Trigonal KInBr2 from first principles

This crystal was derived from KTlI2 (P-3m1; itself a randomly generated crystal) by replacing I by Br, then replacing Tl by In.

How was it computed?
The geometry is from PBE (GPAW, 550 eV cutoff) under symmetry constraints. Single-point runs followed with the hybrid HSE03 (VASP) and LAK (VASP). Values from the machine-learned potential PET-MAD-S 1.6 follow a separate relaxation.

Computing times, on virtual CPUs of a shared server
Method | k-points | One run
PBE (GPAW) | 7×7×3 | 37 s on 2 CPUs
LAK (VASP) | 7×7×3 | not given
HSE03 (VASP) | 4×4×2 | not given
PET-MAD-S 1.6 | n/a | under 1 s on 1 CPU
One run is the wall time to compute the 4-atom cell from scratch, at fixed geometry with those k-points, plus any analysis of its bands, orbitals and charges, which differs between methods.

The formation energy's elemental references include the Br2 molecule.

Where are the atoms?
The crystal is trigonal (P-3m1). Its primitive cell in fractional coordinates:
a, b, c = 4.641, 4.641, 8.098 Å; α, β, γ = 90°, 90°, 120°
K 0 0 0.5
Br 0.6667 0.3333 0.2528
Br 0.3333 0.6667 0.7472
In 0 0 0

K has 6 Br at 3.34 Å; In has 6 Br at 3.37 Å.

What does the calculation predict?
Property | Method and value
Band gap (eV) | PBE gives 2.70, HSE03 gives 3.29, LAK gives 3.12
Formation energy (eV/atom) | PBE gives −1.268, PET-MAD-S 1.6 gives −1.429
Volume per atom (Å³) | PBE gives 37.77, PET-MAD-S 1.6 gives 36.30
Bulk modulus (GPa) | PBE gives 15, PET-MAD-S 1.6 gives 17
Harmonic-mean electron mass (m_e) | PBE gives 0.406, LAK gives 0.417
Shear modulus (GPa) | PBE gives 6, PET-MAD-S 1.6 gives 7
Highest TO phonon at Γ (cm⁻¹) | PBE gives 122, PET-MAD-S 1.6 gives 135

In PBE the gap is nearly direct; the valence edge is mainly Br p and In s; the conduction edge is mainly In p and Br s.

What is known of its stability?
At 0 K, PBE finds no imaginary vibration at the zone centre, though PET-MAD-S 1.6 finds it unstable, with imaginary vibration in a supercell of 32 atoms (down to 26i cm⁻¹).